Relaxed structures from a DFT study of Si on C's site in B4C (Cm)

They can include metastable forms and reference structures, such as a clean host or a free molecule. Learned potentials proposed many of the starting structures, and made any amorphous part.

A periodic cell (B96C23Si), relaxed in r2SCAN:
120
Lattice="-4.8622 0 8.8409 -8.7521 -5.594 -0.0004 8.7521 -5.594 0.0004" pbc="T T T"
B -4.357 -8.401 0.007
B -0.004 -5.596 0.003
B -4.357 -2.792 0.007
B 0.91 -9.744 0.457
B -3.487 -6.961 0.537
B 0.871 -7.031 0.525
B 5.261 -6.951 0.533
B -3.485 -4.23 0.536
B 0.869 -4.16 0.526
B 5.263 -4.24 0.532
B 0.912 -1.448 0.456
B -0.53 -10.268 1.333
B -1.976 -9.296 1.341
B -6.325 -6.504 1.285
B -6.325 -4.69 1.283
B -1.976 -1.898 1.339
B -0.529 -0.923 1.334
B -4.923 -7.49 1.416
B -1.985 -7.495 1.353
B 3.815 -7.483 1.436
B -0.57 -6.502 1.436
B 2.382 -6.499 1.353
B -0.57 -4.688 1.435
B 2.382 -4.694 1.351
B -4.923 -3.7 1.419
B -1.985 -3.698 1.354
B 3.816 -3.707 1.438
B 1.003 -9.751 2.183
B 1.005 -1.44 2.183
B -3.427 -6.973 2.28
B 0.938 -7.022 2.277
B 5.33 -6.968 2.282
B -3.425 -4.218 2.279
B 0.937 -4.169 2.278
B 5.331 -4.224 2.28
B -8.598 -5.596 2.627
B -6.869 -5.595 2.703
B -2.549 -8.391 2.8
B 1.812 -5.595 2.796
B -2.549 -2.799 2.799
B -4.352 -8.393 2.903
B 0.018 -5.596 2.91
B -4.352 -2.8 2.903
C 1.05 -8.42 3.082
C -3.307 -5.596 3.104
C 5.407 -5.596 3.099
C 1.05 -2.773 3.083
B -0.291 -8.398 3.588
B -4.649 -5.596 3.585
B 4.071 -5.596 3.576
B -0.291 -2.791 3.59
C -1.627 -8.359 4.109
C -6 -5.595 4.062
C 2.742 -5.594 4.097
C -1.627 -2.831 4.108
Si -9.336 -5.596 4.286
C -5.089 -8.391 4.392
B 1.92 -8.404 4.419
B -2.443 -5.596 4.43
C -0.706 -5.594 4.405
C -5.091 -2.799 4.391
B 1.921 -2.789 4.419
B 6.216 -5.598 4.476
B -5.957 -6.954 4.941
B 2.797 -6.964 4.943
B -5.955 -4.238 4.94
B 2.801 -4.228 4.943
B -1.633 -9.693 5.011
B -1.566 -7.012 4.956
B -1.569 -4.178 4.957
B -1.633 -1.498 5.01
B -4.451 -9.288 5.776
B -4.441 -7.49 5.759
B -0.059 -6.495 5.775
B -0.059 -4.699 5.774
B -4.441 -3.704 5.759
B -4.452 -1.906 5.774
B -3.043 -10.272 5.889
B -7.383 -7.5 5.895
B 1.361 -7.485 5.855
B -8.8 -6.546 5.894
B -3.013 -6.502 5.865
B -3.014 -4.689 5.863
B -8.802 -4.646 5.891
B -7.383 -3.69 5.897
B 1.362 -3.706 5.857
B -3.042 -0.919 5.892
B -1.509 -9.751 6.735
B -5.869 -6.968 6.695
B -1.49 -7.013 6.704
B 2.875 -6.974 6.685
B -5.869 -4.224 6.695
B -1.492 -4.178 6.705
B 2.876 -4.218 6.685
B -1.508 -1.44 6.734
B -4.997 -8.385 7.205
B -0.614 -5.595 7.223
B -4.997 -2.805 7.204
B -6.777 -8.402 7.335
B -11.163 -5.596 7.333
B -9.373 -5.594 7.263
B -2.413 -5.596 7.336
B -6.776 -2.791 7.336
C -1.349 -8.373 7.547
C -5.741 -5.596 7.524
C 3.021 -5.596 7.484
C -1.348 -2.819 7.547
B -2.694 -8.363 7.991
B -7.083 -5.596 8.004
B 1.686 -5.595 7.985
B -2.693 -2.828 7.988
C -4.036 -8.369 8.473
C -8.412 -5.594 8.536
C 0.35 -5.595 8.505
C -4.035 -2.821 8.472
C -7.495 -8.392 8.823
C -11.86 -5.595 8.775
C -3.133 -5.594 8.824
B 3.919 -5.597 8.771
C -7.496 -2.797 8.823

A periodic cell (B96C23Si, charge -2), relaxed in r2SCAN:
120
Lattice="-4.8622 0 8.8409 -8.7521 -5.594 -0.0004 8.7521 -5.594 0.0004" pbc="T T T"
B 4.389 -2.806 0.004
B 0.895 -9.742 0.475
B -3.494 -6.952 0.541
B 0.838 -7.032 0.528
B 5.256 -6.956 0.519
B -3.495 -4.252 0.529
B 0.835 -4.181 0.521
B 5.253 -4.236 0.526
B 0.904 -1.444 0.475
B -2.009 -7.5 1.343
B -6.335 -6.499 1.289
B -6.336 -4.684 1.288
B 2.353 -4.716 1.346
B -1.986 -1.899 1.339
B -0.54 -10.277 1.369
B -1.992 -9.293 1.353
B -4.942 -7.495 1.407
B 3.799 -7.479 1.416
B -0.605 -6.513 1.44
B 2.343 -6.518 1.361
B -0.599 -4.696 1.437
B -4.931 -3.691 1.406
B -1.999 -3.699 1.355
B 3.79 -3.716 1.426
B -0.539 -0.922 1.368
B 0.992 -9.754 2.203
B 1.002 -1.441 2.201
B 0.877 -7.065 2.313
B -3.457 -6.971 2.266
B 5.316 -6.958 2.266
B -3.439 -4.207 2.272
B 0.917 -4.185 2.276
B 5.306 -4.221 2.266
B -8.606 -5.61 2.689
B -6.873 -5.594 2.71
B -2.598 -8.365 2.776
B 1.791 -5.618 2.798
B -2.562 -2.785 2.794
B -4.383 -8.398 2.883
B -0.003 -5.609 2.906
B -4.363 -2.786 2.885
C 0.929 -8.459 3.149
C -3.315 -5.586 3.098
C 5.409 -5.589 3.073
C 1.047 -2.789 3.088
B -4.65 -5.602 3.584
B 4.1 -5.615 3.623
B -0.292 -2.728 3.602
B -0.427 -8.751 3.801
C -1.768 -8.259 4.083
C -5.994 -5.597 4.072
C 2.743 -5.602 4.089
C -1.631 -2.79 4.098
C -5.097 -8.394 4.386
B 1.896 -8.413 4.421
B -2.45 -5.561 4.427
C -0.714 -5.585 4.399
B 6.241 -5.555 4.441
Si -9.207 -5.372 4.435
C -5.099 -2.786 4.37
B 1.921 -2.807 4.423
B -1.744 -9.602 4.907
B -5.966 -6.964 4.946
B -1.6 -6.979 4.936
B 2.792 -6.966 4.937
B -5.906 -4.22 4.944
B 2.81 -4.242 4.944
B -1.558 -4.148 4.949
B -1.573 -1.42 4.977
B -4.432 -1.876 5.743
B -4.442 -9.28 5.771
B -4.449 -7.478 5.755
B -0.073 -6.504 5.764
B -0.057 -4.705 5.768
B -4.394 -3.665 5.751
B -3.033 -0.886 5.838
B -3.038 -10.272 5.872
B -7.385 -7.557 5.907
B 1.365 -7.493 5.859
B -8.795 -6.623 5.916
B -3.026 -6.471 5.864
B -2.997 -4.66 5.858
B -7.28 -3.69 5.934
B 1.38 -3.736 5.861
B -8.366 -4.914 6.205
B -10.126 -4.176 6.643
B -1.506 -7.009 6.691
B 2.889 -6.966 6.685
B -5.874 -6.949 6.696
B -5.758 -4.212 6.694
B -1.488 -4.173 6.701
B 2.891 -4.219 6.69
B -1.513 -1.431 6.739
B -4.99 -8.377 7.204
B -0.625 -5.598 7.214
B -4.944 -2.781 7.192
B -6.769 -8.404 7.34
B -11.19 -5.584 7.305
B -2.431 -5.594 7.337
B -6.722 -2.779 7.342
B -9.43 -5.636 7.359
C -1.331 -8.394 7.502
C -5.829 -5.573 7.499
C 3.025 -5.593 7.498
C -1.352 -2.823 7.541
B -7.363 -5.458 7.55
B -2.677 -8.409 7.964
B 1.682 -5.592 7.979
B -2.685 -2.819 8.009
C -4.02 -8.375 8.472
C 0.345 -5.594 8.492
C -4.025 -2.815 8.491
C -8.448 -5.624 8.596
C -7.501 -8.388 8.824
C -11.874 -5.587 8.772
B -4.976 -5.609 8.83
C -3.179 -5.603 8.821
B 3.906 -5.597 8.799
B -9.221 -2.795 8.829
C -7.483 -2.807 8.82

A periodic cell (B96C23Si, charge -1, atomic moments summing to 0.6 μB), relaxed in r2SCAN:
120
Lattice="-4.8622 0 8.8409 -8.7521 -5.594 -0.0004 8.7521 -5.594 0.0004" pbc="T T T"
B 0 -5.596 0.008
B -4.348 -2.796 0.005
B 4.401 -2.817 0.007
B 0.928 -9.737 0.441
B -3.478 -6.967 0.534
B 0.88 -7.031 0.522
B 5.272 -6.957 0.536
B -3.475 -4.229 0.541
B 0.87 -4.158 0.536
B 5.269 -4.248 0.533
B 0.925 -1.444 0.451
B -0.513 -10.257 1.322
B -1.967 -9.3 1.337
B -6.313 -6.497 1.266
B -6.314 -4.68 1.276
B -1.959 -1.899 1.348
B -0.507 -0.915 1.325
B -4.915 -7.492 1.41
B -1.977 -7.501 1.352
B 3.82 -7.483 1.432
B -0.563 -6.504 1.437
B 2.385 -6.496 1.353
B -0.565 -4.688 1.442
B 2.377 -4.689 1.359
B -4.914 -3.697 1.417
B -1.975 -3.698 1.365
B 3.821 -3.712 1.439
B 1.022 -9.738 2.163
B 1.038 -1.441 2.166
B -3.419 -6.98 2.278
B 0.942 -7.018 2.278
B -3.416 -4.218 2.283
B 5.338 -4.231 2.281
B 0.926 -4.146 2.299
B -3.416 -1.38 2.282
B -8.579 -5.568 2.607
B -6.863 -5.592 2.691
B -2.541 -8.402 2.8
B 1.811 -5.588 2.796
B -2.535 -2.801 2.821
B -4.347 -8.397 2.9
B 0.02 -5.588 2.911
B -4.347 -2.801 2.9
C 1.058 -8.416 3.077
C -3.304 -5.603 3.103
C 5.408 -5.604 3.103
C 1.019 -2.759 3.08
B -0.282 -8.436 3.59
B -4.645 -5.601 3.583
B 4.073 -5.604 3.579
B -0.322 -2.409 3.652
C -1.616 -8.388 4.108
C -5.996 -5.6 4.058
C 2.744 -5.601 4.098
C -1.651 -2.856 4.143
Si -9.327 -5.754 4.244
C -5.092 -8.392 4.386
B -2.439 -5.613 4.433
C -0.703 -5.602 4.404
B -6.828 -2.818 4.415
C -5.085 -2.804 4.393
B 1.899 -2.788 4.401
B 6.228 -5.627 4.482
B -5.962 -6.962 4.937
B 2.795 -6.972 4.946
B -5.952 -4.245 4.938
B -1.567 -4.191 4.944
B 2.798 -4.225 4.934
B -1.6 -9.741 4.999
B -1.562 -7.033 4.953
B -1.715 -1.551 5.049
B -4.446 -9.289 5.766
B -4.442 -7.496 5.754
B -0.058 -6.506 5.772
B -8.809 -4.687 5.848
B -0.057 -4.709 5.767
B -4.438 -3.714 5.762
B -4.459 -1.912 5.785
B -3.028 -10.269 5.878
B -7.386 -7.513 5.903
B 1.356 -7.501 5.854
B -8.812 -6.568 5.928
B -3.009 -6.519 5.866
B -3.007 -4.707 5.863
B -7.389 -3.713 5.884
B 1.363 -3.714 5.852
B -3.066 -0.916 5.927
B -1.501 -9.765 6.723
B -5.868 -6.975 6.692
B -1.486 -7.028 6.702
B 2.866 -6.985 6.687
B -5.87 -4.234 6.691
B -1.488 -4.192 6.699
B 2.882 -4.224 6.675
B -1.529 -1.45 6.752
B -4.991 -8.39 7.199
B -0.61 -5.607 7.219
B -5.002 -2.815 7.207
B -6.769 -8.412 7.332
B -11.163 -5.588 7.336
B -9.369 -5.603 7.263
B -2.41 -5.608 7.336
B -6.781 -2.805 7.333
C -1.329 -8.388 7.541
C -5.738 -5.604 7.525
C 3.025 -5.601 7.478
C -1.35 -2.838 7.555
B -2.68 -8.385 7.968
B -7.081 -5.6 8.004
B 1.692 -5.6 7.983
B -2.695 -2.832 7.991
C -4.021 -8.362 8.458
C -8.408 -5.595 8.54
C 0.356 -5.602 8.503
C -4.038 -2.822 8.47
C -7.49 -8.4 8.82
C -11.846 -5.576 8.767
C -3.128 -5.597 8.826
B 3.928 -5.594 8.764
C -7.488 -2.802 8.827

A periodic cell (B96C23Si), relaxed in r2SCAN:
120
Lattice="-4.8622 0 8.8409 -8.7521 -5.594 -0.0004 8.7521 -5.594 0.0004" pbc="T T T"
B -0.002 -5.594 -0.001
B -4.384 -2.803 0.004
B 4.367 -2.792 0.004
B 0.839 -9.744 0.496
B -3.499 -6.961 0.512
B 0.873 -7.027 0.526
B 5.222 -6.954 0.536
B -3.495 -4.226 0.512
B 0.871 -4.16 0.526
B 5.225 -4.233 0.535
B 0.841 -1.443 0.495
B -2.02 -9.295 1.332
B -1.99 -7.504 1.326
B -6.418 -6.491 1.304
B -6.418 -4.699 1.302
B 2.378 -4.693 1.349
B -1.989 -3.685 1.328
B -2.02 -1.894 1.333
B -0.616 -10.272 1.395
B -4.96 -7.454 1.439
B 3.794 -7.497 1.449
B -0.571 -6.503 1.431
B 2.378 -6.497 1.351
B -0.571 -4.683 1.429
B -4.959 -3.732 1.441
B -0.615 -0.914 1.398
B 3.795 -3.69 1.451
B 0.884 -9.746 2.228
B 0.887 -1.441 2.228
B -3.398 -6.971 2.261
B 0.939 -7.013 2.275
B 5.311 -6.968 2.28
B -3.396 -4.213 2.26
B 0.938 -4.173 2.275
B 5.313 -4.218 2.279
B -7.1 -5.594 2.63
B -2.555 -8.398 2.796
B -8.801 -5.594 2.849
B 1.82 -5.593 2.794
B -2.555 -2.787 2.797
B -4.349 -8.399 2.929
B 0.031 -5.593 2.916
B -4.348 -2.789 2.93
C -3 -5.592 3.021
C 1.073 -8.39 3.095
C 5.446 -5.593 3.102
C 1.073 -2.798 3.095
B -4.369 -5.586 3.212
B -0.267 -8.39 3.572
B 4.104 -5.594 3.58
B -0.266 -2.797 3.572
C -1.603 -8.389 4.084
Si -5.993 -5.591 4.059
C 2.768 -5.593 4.085
C -1.603 -2.795 4.084
C -5.062 -8.453 4.428
B 1.932 -8.341 4.432
C -9.461 -5.591 4.378
B -2.367 -5.594 4.429
C -0.655 -5.593 4.43
B 1.932 -2.847 4.431
C -5.061 -2.733 4.429
B -2.432 0 4.421
B -1.556 -9.751 4.945
B -1.552 -1.434 4.944
B -5.895 -7.141 5.025
B -1.534 -7.034 4.959
B 2.816 -6.926 4.959
B 2.819 -4.261 4.958
B -1.538 -4.152 4.959
B -5.895 -4.046 5.029
B -4.418 -9.328 5.792
B -4.398 -7.537 5.796
B -8.79 -6.499 5.764
B -0.039 -6.488 5.793
B -8.791 -4.689 5.762
B -0.04 -4.7 5.79
B -4.398 -3.654 5.799
B -4.417 -1.863 5.79
B -2.993 -10.288 5.856
B -7.374 -7.522 5.875
B 1.374 -7.454 5.872
B -2.995 -6.506 5.854
B -2.996 -4.68 5.851
B -7.374 -3.662 5.878
B 1.374 -3.731 5.873
B -2.993 -0.898 5.858
B -1.482 -9.766 6.693
B -5.857 -7.003 6.724
B -1.483 -7.016 6.702
B 2.884 -6.952 6.707
B -5.856 -4.183 6.724
B -1.485 -4.17 6.703
B 2.884 -4.235 6.706
B -1.48 -1.421 6.691
B -4.985 -8.413 7.231
B -9.358 -5.593 7.209
B -0.616 -5.593 7.227
B -4.985 -2.773 7.232
B -6.786 -8.414 7.344
B -11.162 -5.594 7.311
B -2.407 -5.594 7.326
B -6.787 -2.773 7.344
C -1.36 -8.395 7.524
C -5.724 -5.594 7.509
C 2.985 -5.594 7.524
C -1.36 -2.792 7.523
B -2.704 -8.389 7.993
B -7.066 -5.593 7.985
B 1.647 -5.595 8.008
B -2.704 -2.796 7.994
C -4.039 -8.385 8.504
C -8.405 -5.592 8.498
C 0.313 -5.593 8.526
C -4.04 -2.799 8.504
C -7.519 -8.409 8.817
C -11.916 -5.593 8.777
C -3.129 -5.593 8.817
B 3.861 -5.595 8.82
C -7.519 -2.774 8.817

A periodic cell (B96C23Si, charge +2), relaxed in r2SCAN:
120
Lattice="-4.8622 0 8.8409 -8.7521 -5.594 -0.0004 8.7521 -5.594 0.0004" pbc="T T T"
B -0.01 -5.595 0.002
B 0.863 -9.728 0.504
B -3.467 -6.969 0.514
B 0.866 -7.026 0.535
B 5.234 -6.955 0.537
B -3.465 -4.222 0.511
B 0.863 -4.162 0.538
B 5.239 -4.236 0.535
B 0.866 -1.461 0.505
B -6.387 -6.497 1.268
B -6.393 -4.699 1.261
B -1.989 -9.285 1.369
B -4.906 -7.488 1.439
B -1.999 -7.479 1.375
B -0.579 -6.5 1.44
B 2.366 -6.492 1.364
B -0.579 -4.689 1.439
B 2.366 -4.7 1.362
B -4.906 -3.701 1.444
B -1.999 -3.713 1.375
B -1.989 -1.907 1.365
B -0.542 -10.271 1.452
B 3.787 -7.471 1.453
B 3.788 -3.718 1.452
B -0.542 -0.914 1.452
B -5.108 -5.574 2.174
B 0.979 -9.749 2.278
B -3.472 -6.984 2.305
B 0.932 -7.013 2.285
B 5.321 -6.962 2.287
B -3.469 -4.207 2.303
B 0.93 -4.177 2.286
B 5.321 -4.227 2.285
B 0.979 -1.44 2.278
B -6.869 -5.595 2.687
B -2.558 -8.397 2.817
B 1.805 -5.594 2.813
B -2.557 -2.791 2.818
B -4.353 -8.438 2.94
B -8.695 -5.596 2.923
B -0.003 -5.596 2.911
B -4.351 -2.751 2.942
C 1.087 -8.393 3.106
C -3.648 -5.596 3.129
C 5.449 -5.595 3.113
C 1.086 -2.797 3.105
B -0.259 -8.368 3.595
B 4.106 -5.593 3.599
B -0.259 -2.819 3.596
C -1.605 -8.383 4.09
Si -5.432 -5.594 4.115
C 2.764 -5.593 4.092
C -1.605 -2.802 4.092
C -5.054 -8.482 4.439
B 1.948 -8.34 4.433
B -11.16 -5.595 4.418
C -9.42 -5.594 4.4
B -2.594 -5.594 4.446
C -0.769 -5.591 4.378
B 1.945 -2.85 4.432
C -5.052 -2.702 4.441
B -1.54 -9.748 4.947
B -1.604 -7.013 4.936
B -1.606 -4.174 4.94
B -1.537 -1.44 4.95
B -5.861 -7.143 4.998
B 2.818 -6.916 4.972
B 2.819 -4.271 4.97
B -5.852 -4.043 5.002
B -4.413 -9.351 5.806
B -4.399 -7.566 5.827
B -8.773 -6.499 5.767
B -0.081 -6.487 5.761
B -8.772 -4.69 5.764
B -0.08 -4.706 5.761
B -4.394 -3.62 5.832
B -4.411 -1.838 5.806
B -2.975 -10.29 5.856
B -7.358 -7.499 5.857
B 1.36 -7.46 5.861
B -3.03 -6.519 5.889
B -3.03 -4.668 5.891
B -7.355 -3.688 5.859
B 1.359 -3.726 5.864
B -2.974 -0.894 5.861
B -1.463 -9.763 6.691
B -5.852 -7.004 6.723
B -1.498 -7.015 6.694
B 2.876 -6.944 6.724
B -5.848 -4.182 6.723
B -1.499 -4.176 6.698
B 2.877 -4.241 6.722
B -1.462 -1.423 6.693
B -4.993 -8.426 7.248
B -9.336 -5.592 7.212
B -0.635 -5.596 7.217
B -4.99 -2.758 7.249
B -6.787 -8.406 7.345
B -11.13 -5.593 7.299
B -2.421 -5.596 7.347
B -6.785 -2.784 7.347
C -1.351 -8.394 7.519
C -5.714 -5.594 7.499
C -1.35 -2.795 7.518
C 3.003 -5.592 7.568
B -2.702 -8.367 7.968
B -7.057 -5.594 7.975
B 1.652 -5.597 8.005
B -2.7 -2.822 7.967
C -4.03 -8.385 8.516
C -8.391 -5.595 8.514
C 0.313 -5.597 8.512
C -4.026 -2.803 8.516
C -7.502 -8.396 8.833
B -0.491 -8.394 8.837
B -13.597 -5.596 8.839
C -11.887 -5.596 8.756
C -3.14 -5.593 8.832
C -7.502 -2.792 8.834
B -0.489 -2.799 8.835

A periodic cell (B96C23Si, charge +4), relaxed in r2SCAN:
120
Lattice="-4.8622 0 8.8409 -8.7521 -5.594 -0.0004 8.7521 -5.594 0.0004" pbc="T T T"
B 4.355 -2.804 0.002
B 0.004 -0.002 -0.001
B 0.849 -9.755 0.504
B 0.855 -7.039 0.515
B 5.235 -6.952 0.516
B -3.542 -6.947 0.546
B -3.53 -4.245 0.528
B 0.849 -4.167 0.519
B 5.227 -4.237 0.523
B 0.847 -1.453 0.502
B -2.017 -9.274 1.343
B -6.388 -6.531 1.304
B 2.365 -6.497 1.335
B -6.373 -4.671 1.318
B 2.361 -4.708 1.335
B -2.003 -1.913 1.321
B -0.605 -10.278 1.424
B -4.981 -7.513 1.434
B -2.034 -7.472 1.372
B 3.79 -7.461 1.41
B -0.595 -6.51 1.433
B -0.593 -4.699 1.429
B -4.971 -3.674 1.425
B -2.013 -3.72 1.371
B 3.781 -3.726 1.431
B -0.599 -0.919 1.413
B 0.907 -1.462 2.241
B 0.908 -9.743 2.263
B -3.52 -6.974 2.321
B 0.927 -7.022 2.263
B 5.328 -6.951 2.262
B -3.503 -4.19 2.299
B 0.923 -4.186 2.262
B 5.306 -4.227 2.271
B -7.061 -5.617 2.637
B -2.584 -8.39 2.805
B 1.804 -5.604 2.784
B -2.551 -2.782 2.786
B -4.38 -8.44 2.912
B -8.776 -5.606 2.897
B 0.008 -5.607 2.888
B -4.357 -2.739 2.89
C 1.073 -8.397 3.089
C 5.46 -5.594 3.096
C 1.062 -2.82 3.079
C -3.568 -5.568 3.204
B 4.105 -5.587 3.537
B -0.279 -8.391 3.557
B -0.282 -2.799 3.554
Si -5.484 -5.738 3.768
C -1.616 -8.4 4.076
C 2.767 -5.608 4.066
C -1.614 -2.796 4.082
C -5.079 -8.511 4.396
B 1.957 -8.38 4.384
C -9.454 -5.606 4.39
B -2.447 -5.644 4.432
C -0.715 -5.601 4.37
B 6.323 -5.594 4.412
B -4.004 -4.589 4.378
B 1.915 -2.879 4.404
C -5.053 -2.678 4.393
B -1.548 -9.754 4.94
B -1.572 -7.068 4.943
B 2.804 -4.289 4.943
B -1.508 -4.159 4.923
B -5.796 -4.133 4.909
B -1.565 -1.441 4.944
B -5.922 -7.174 4.975
B 2.804 -6.913 4.952
B -0.062 -6.515 5.749
B -8.782 -4.713 5.744
B -4.433 -9.354 5.762
B -7.39 -7.514 5.836
B -4.41 -7.514 5.766
B 1.373 -7.507 5.837
B -8.803 -6.507 5.751
B -2.953 -4.702 5.835
B -0.048 -4.725 5.754
B -7.35 -3.738 5.817
B -4.407 -3.592 5.792
B -4.409 -1.826 5.787
B -2.976 -10.281 5.864
B -2.998 -6.547 5.88
B 1.359 -3.741 5.855
B -2.988 -0.884 5.858
B -1.461 -9.765 6.689
B -5.88 -6.991 6.71
B -1.487 -7.032 6.699
B 2.887 -6.959 6.702
B -5.848 -4.226 6.686
B -1.475 -4.159 6.683
B 2.881 -4.231 6.692
B -1.473 -1.427 6.692
B -5.013 -8.412 7.239
B -9.344 -5.601 7.208
B -0.631 -5.602 7.211
B -4.976 -2.78 7.239
B -6.816 -8.398 7.341
B -11.14 -5.592 7.318
B -2.422 -5.613 7.344
B -6.784 -2.825 7.318
C -1.348 -8.4 7.512
C -5.738 -5.602 7.483
C 3.004 -5.607 7.533
C -1.366 -2.802 7.51
B -2.689 -8.409 7.991
B -7.082 -5.601 7.996
B 1.657 -5.579 8.016
B -2.695 -2.789 8.022
C -4.031 -8.386 8.497
C -8.419 -5.598 8.521
C 0.315 -5.59 8.496
C -4.041 -2.803 8.509
C -7.535 -8.381 8.83
B -0.492 -8.389 8.836
C -11.874 -5.604 8.797
B -4.886 -5.605 8.828
C -3.153 -5.602 8.812
C -7.511 -2.827 8.821

A periodic cell (B96C23Si, charge -2), relaxed in r2SCAN:
120
Lattice="-4.8622 0 8.8409 -8.7521 -5.594 -0.0004 8.7521 -5.594 0.0004" pbc="T T T"
B 4.333 -8.387 0.04
B 4.365 -2.805 0.001
B 0.843 -9.759 0.498
B -3.509 -6.966 0.522
B 0.857 -7.037 0.516
B 5.225 -6.952 0.512
B -3.478 -4.22 0.519
B 0.874 -4.171 0.515
B 5.237 -4.241 0.515
B 0.848 -1.442 0.507
B -2.012 -9.315 1.311
B -1.998 -7.525 1.314
B -6.399 -6.5 1.312
B 2.363 -6.49 1.318
B -6.39 -4.702 1.294
B 2.373 -4.703 1.338
B -1.968 -3.681 1.29
B -0.601 -10.281 1.399
B -4.952 -7.483 1.44
B -0.58 -6.513 1.423
B -0.567 -4.682 1.409
B -4.97 -3.701 1.432
B 3.804 -3.714 1.437
B -2.03 -1.867 1.36
B -0.613 -0.911 1.411
B 3.794 -7.426 1.457
B 0.907 -9.755 2.232
B -3.225 -4.29 2.234
B 0.902 -1.435 2.236
B -3.403 -6.993 2.266
B 0.934 -7.018 2.266
B 5.286 -6.951 2.285
B 0.939 -4.182 2.262
B 5.324 -4.238 2.266
B -7.052 -5.596 2.643
B -2.547 -8.418 2.768
B 1.803 -5.605 2.789
B -2.523 -2.78 2.764
B -4.341 -8.409 2.906
B -8.771 -5.597 2.863
B 0.016 -5.595 2.898
C -3.078 -5.662 2.975
C 1.075 -8.393 3.099
C 5.499 -5.583 3.101
C 1.084 -2.806 3.079
B -4.299 -3.204 3.152
B 4.103 -5.872 3.318
B -4.27 -4.886 3.41
B -0.267 -8.402 3.57
B -0.253 -2.796 3.561
Si -5.891 -5.564 4.047
C 2.817 -5.636 4.025
C -1.605 -8.404 4.075
C -1.581 -2.798 4.081
C -5.047 -8.478 4.405
C -9.451 -5.593 4.39
B -2.415 -5.609 4.379
C -0.688 -5.598 4.404
B 1.953 -2.861 4.409
B -2.436 -0.003 4.42
B 1.922 -8.354 4.457
C -5.099 -2.769 4.513
B -1.56 -9.76 4.949
B -1.548 -7.034 4.938
B 2.855 -4.303 4.905
B -1.564 -4.162 4.938
B -1.547 -1.438 4.939
B -5.863 -7.142 4.982
B 2.804 -6.937 4.954
B -5.997 -4.08 5.114
B -4.414 -9.348 5.771
B -4.392 -7.556 5.78
B -7.355 -7.526 5.844
B -8.782 -6.499 5.76
B -3.005 -6.518 5.84
B -0.06 -6.487 5.785
B -8.804 -4.686 5.783
B -3.034 -4.691 5.833
B -0.059 -4.705 5.767
B -4.464 -3.672 5.846
B 1.384 -3.75 5.837
B -4.438 -1.877 5.81
B -2.998 -10.303 5.853
B 1.356 -7.435 5.882
B -7.422 -3.638 5.929
B -2.999 -0.912 5.855
B -1.496 -9.773 6.7
B -5.851 -7.012 6.697
B -1.493 -7.024 6.691
B 2.871 -6.943 6.712
B 2.889 -4.25 6.677
B -1.507 -4.179 6.683
B -1.478 -1.43 6.685
B -5.911 -4.174 6.781
B -4.983 -8.428 7.209
B -9.363 -5.601 7.211
B -0.634 -5.597 7.211
B -6.783 -8.424 7.314
B -11.165 -5.605 7.309
B -2.418 -5.609 7.31
B -5.018 -2.771 7.261
B -6.823 -2.736 7.37
C -1.37 -8.394 7.527
C -5.748 -5.618 7.518
C 2.99 -5.587 7.531
C -1.37 -2.804 7.516
B -2.703 -8.406 8.023
B -7.083 -5.589 8.012
B 1.642 -5.617 7.985
B -2.713 -2.797 7.989
C -4.05 -8.401 8.497
C -8.424 -5.595 8.498
C 0.309 -5.586 8.493
C -4.045 -2.798 8.512
C -7.513 -8.415 8.796
C -11.914 -5.603 8.777
B -4.874 -5.604 8.833
C -3.144 -5.6 8.799
B 3.864 -5.602 8.828
C -7.54 -2.73 8.811
